Relaxed structures: I-42d CdSiAs2(101) on Pm-3m BaZrO3(110)

2 cells of CdSiAs2(101) on 3 of BaZrO3(110), with [010] along [1-10]; the film is strained by +1.4% and +0.5% in the plane and −0.5% along its normal. The learned potential PET-MAD placed the film on the substrate, for up to three pairs of terminations. DFT then relaxed up to 6 Å on each side of the interface, with the rest of the substrate held and the rest of the film rigid, and the same atoms of each slab alone.

The interface (40 As, 21 Ba, 20 Cd, 63 O, 20 Si and 21 Zr atoms), relaxed in r2SCAN+rVV10:
185
Lattice="0 5.9322 0 -12.5841 0 0 0 0 60.48" pbc="T T F"
O -10.484 4.788 6.653
O -6.289 4.788 6.653
O -2.095 4.788 6.653
Ba -12.582 0.053 7.647
Ba -8.388 0.053 7.647
Ba -4.193 0.053 7.647
O -12.581 2.798 7.594
O -8.386 2.798 7.594
O -4.192 2.798 7.594
Zr -10.486 3.191 7.719
Zr -6.291 3.191 7.719
Zr -2.096 3.191 7.719
O -10.486 1.334 9.041
O -6.291 1.334 9.041
O -2.096 1.334 9.041
O -10.488 4.259 9.367
O -6.294 4.259 9.367
O -2.099 4.259 9.367
O -8.389 5.914 10.649
O -4.194 5.914 10.649
O 0.001 5.914 10.649
Zr -10.487 0.036 10.65
Zr -6.292 0.036 10.65
Zr -2.097 0.036 10.65
Ba -8.389 2.973 10.697
Ba -4.194 2.973 10.697
Ba 0.001 2.973 10.697
O -10.487 1.483 12.149
O -6.292 1.483 12.149
O -2.097 1.483 12.149
O -10.487 4.449 12.149
O -6.292 4.449 12.149
O -2.097 4.449 12.149
Ba -8.389 0 13.632
Ba -4.195 0 13.632
Ba 0 0 13.632
Zr -10.487 2.966 13.632
O -8.389 2.966 13.632
Zr -6.292 2.966 13.632
O -4.195 2.966 13.632
Zr -2.097 2.966 13.632
O 0 2.966 13.632
O -10.487 1.483 15.115
O -6.292 1.483 15.115
O -2.097 1.483 15.115
O -10.487 4.449 15.115
O -6.292 4.449 15.115
O -2.097 4.449 15.115
Zr -10.487 0 16.598
O -8.389 0 16.598
Zr -6.292 0 16.598
O -4.195 0 16.598
Zr -2.097 0 16.598
O 0 0 16.598
Ba -8.389 2.966 16.598
Ba -4.195 2.966 16.598
Ba 0 2.966 16.598
O -10.487 1.483 18.081
O -6.292 1.483 18.081
O -2.097 1.483 18.081
O -10.487 4.449 18.081
O -6.292 4.449 18.081
O -2.097 4.449 18.081
Ba -8.389 0 19.564
Ba -4.195 0 19.564
Ba 0 0 19.564
Zr -10.487 2.966 19.564
O -8.389 2.966 19.564
Zr -6.292 2.966 19.564
O -4.195 2.966 19.564
Zr -2.097 2.966 19.564
O 0 2.966 19.564
O -10.487 1.483 21.047
O -6.292 1.483 21.047
O -2.097 1.483 21.047
O -10.487 4.449 21.047
O -6.292 4.449 21.047
O -2.097 4.449 21.047
O -4.199 0.012 22.449
Zr -10.459 0.004 22.534
O -8.376 0.002 22.501
Zr -2.129 0.033 22.533
Ba -12.577 2.986 22.457
Ba -8.366 2.967 22.471
Ba -4.228 2.968 22.472
Zr -6.284 0.027 22.577
O -0.012 5.921 22.563
O -10.45 4.2 23.739
O -6.272 4.216 23.796
O -2.219 4.313 23.878
O -10.437 1.272 24.166
O -6.252 1.273 24.223
O -2.162 1.289 24.205
O -0.02 2.884 25.227
Zr -10.492 3.058 25.357
Zr -2.11 3.097 25.386
Zr -6.282 3.168 25.455
Ba -0.002 5.926 25.454
O -8.375 2.831 25.552
O -4.194 2.812 25.602
Ba -8.378 0.077 25.743
Ba -4.144 0.033 25.847
O -10.518 4.751 26.408
O -6.247 4.756 26.551
O -1.909 4.516 26.77
As -11.546 1.824 27.985
Cd -10.18 3.915 28.405
Cd -0.928 3.674 28.617
As -2.985 2.08 29.294
As -8.784 5.618 29.607
Si -10.828 0.886 29.989
As -6.638 2.534 30.199
Si -4.535 3.461 30.364
As -0.194 5.463 30.479
Si -2.095 0.779 31.085
Si -8.403 3.864 31.172
As -3.996 5.331 31.581
As -10.242 2.412 31.7
Cd -6.076 0.935 32.319
Cd -12.337 3.795 32.456
As -1.64 2.041 33.045
As -7.864 5.063 33.111
Cd -9.816 0.82 33.72
Cd -3.524 3.786 33.72
As -5.564 2.316 34.571
As -11.856 5.282 34.571
Si -1.091 0.821 35.011
Si -7.383 3.787 35.011
As -9.304 2.55 35.659
As -3.012 5.516 35.659
Si -4.943 0.819 36.293
Si -11.236 3.785 36.293
As -0.469 2.32 36.736
As -6.761 5.286 36.736
Cd -8.804 0.814 37.594
Cd -2.512 3.78 37.594
As -4.446 2.075 38.235
As -10.738 5.042 38.235
Cd -0.076 0.82 38.882
Cd -6.368 3.786 38.882
As -8.409 2.316 39.733
As -2.116 5.282 39.733
Si -3.935 0.821 40.173
Si -10.227 3.787 40.173
As -12.148 2.55 40.821
As -5.856 5.516 40.821
Si -7.787 0.819 41.455
Si -1.496 3.785 41.455
As -3.313 2.32 41.898
As -9.605 5.286 41.898
Cd -11.648 0.814 42.756
Cd -5.356 3.78 42.756
As -7.29 2.075 43.397
As -0.998 5.042 43.397
Cd -2.92 0.82 44.044
Cd -9.212 3.786 44.044
As -11.253 2.316 44.894
As -4.96 5.282 44.894
Si -6.779 0.821 45.335
Si -0.487 3.787 45.335
As -2.408 2.55 45.983
As -8.7 5.516 45.983
Si -10.632 0.819 46.617
Si -4.34 3.785 46.617
As -6.157 2.32 47.059
As -12.449 5.286 47.059
Cd -1.908 0.814 47.917
Cd -8.2 3.78 47.917
As -10.115 2.081 48.533
As -3.816 5.019 48.57
Cd -5.756 0.798 49.166
Cd -11.909 3.885 49.277
As -1.418 2.376 49.998
As -7.806 5.298 50.018
Si -9.616 0.879 50.491
Si -3.317 3.738 50.515
As -5.252 2.519 51.118
Si -0.909 0.501 51.219
As -11.409 5.487 51.396
Si -7.185 3.82 51.792
As -9.195 2.555 52.164
As -2.453 5.057 52.296
Cd -4.759 0.366 52.586
Cd -7.975 0.711 53.383
As -6.469 4.704 53.849

The strained slab of I-42d CdSiAs2(101) alone (40 As, 20 Cd and 20 Si atoms), relaxed in r2SCAN+rVV10:
80
Lattice="0 5.9322 0 -12.5841 0 0 0 0 40.32" pbc="T T F"
As -11.518 1.722 7.109
Cd -10.009 3.668 7.563
Cd -0.641 3.304 8.385
As -2.968 2.09 8.705
As -8.818 5.519 8.811
Si -10.833 0.853 9.189
As -6.599 2.525 9.586
Si -4.5 3.451 9.821
As -0.175 5.473 9.829
Si -2.086 0.769 10.47
Si -8.403 3.843 10.482
As -10.212 2.335 10.962
As -4 5.361 10.972
Cd -6.103 0.923 11.694
Cd -12.253 3.773 11.799
As -1.603 2.05 12.404
As -7.888 5.046 12.438
Cd -9.807 0.816 13.064
Cd -3.515 3.782 13.064
As -5.555 2.312 13.914
As -11.847 5.278 13.914
Si -1.081 0.817 14.355
Si -7.374 3.783 14.355
As -9.295 2.546 15.002
As -3.003 5.512 15.002
Si -4.934 0.815 15.637
Si -11.226 3.781 15.637
As -0.46 2.316 16.079
As -6.752 5.282 16.079
Cd -8.795 0.81 16.937
Cd -2.503 3.776 16.937
As -4.437 2.071 17.579
As -10.729 5.038 17.579
Cd -0.067 0.816 18.226
Cd -6.359 3.782 18.226
As -8.399 2.312 19.076
As -2.107 5.278 19.076
Si -3.926 0.817 19.517
Si -10.218 3.783 19.517
As -12.139 2.546 20.164
As -5.847 5.512 20.164
Si -7.778 0.815 20.799
Si -1.486 3.781 20.799
As -3.304 2.316 21.241
As -9.596 5.282 21.241
Cd -11.639 0.81 22.099
Cd -5.347 3.776 22.099
As -7.281 2.071 22.741
As -0.989 5.038 22.741
Cd -2.911 0.816 23.387
Cd -9.203 3.782 23.387
As -11.243 2.312 24.238
As -4.951 5.278 24.238
Si -6.77 0.817 24.679
Si -0.478 3.783 24.679
As -2.399 2.546 25.326
As -8.691 5.512 25.326
Si -10.623 0.815 25.961
Si -4.33 3.781 25.961
As -6.148 2.316 26.403
As -12.44 5.282 26.403
Cd -1.899 0.81 27.261
Cd -8.191 3.776 27.261
As -10.106 2.077 27.876
As -3.806 5.015 27.913
Cd -5.747 0.794 28.509
Cd -11.9 3.881 28.621
As -1.409 2.372 29.342
As -7.797 5.294 29.361
Si -9.607 0.875 29.835
Si -3.308 3.734 29.858
As -5.243 2.515 30.462
Si -0.9 0.497 30.562
As -11.399 5.483 30.739
Si -7.176 3.816 31.136
As -9.186 2.551 31.508
As -2.444 5.053 31.639
Cd -4.75 0.362 31.93
Cd -7.966 0.707 32.726
As -6.46 4.7 33.192
